Relaxed crystal structures

Nb2VC2 (Immm), relaxed in r2SCAN:
{"group": "Immm", "cell": {"a": 3.035, "b": 8.926, "c": 4.476}, "sites": [["V", "2a", 0, 0, 0], ["Nb", "4g", 0, 0.3271, 0], ["C", "4h", 0, 0.3396, 0.5]]}

Nb2V2C3 (R-3m), relaxed in r2SCAN:
{"group": "R-3m", "cell": {"a": 3.053, "c": 29.139}, "sites": [["V", "6c", 0, 0, 0.1278], ["Nb", "6c", 0, 0, 0.2869], ["C", "3a", 0, 0, 0], ["C", "6c", 0, 0, 0.4267]]}

Nb2VC2 (P3m1), relaxed in r2SCAN:
{"group": "P3m1", "cell": {"a": 3.105, "c": 7.281}, "sites": [["Nb", "1a", 0, 0, 0], ["C", "1c", "2/3", "1/3", 0.1934], ["V", "1b", "1/3", "2/3", 0.3186], ["Nb", "1c", "2/3", "1/3", 0.6559], ["C", "1b", "1/3", "2/3", 0.8182]]}
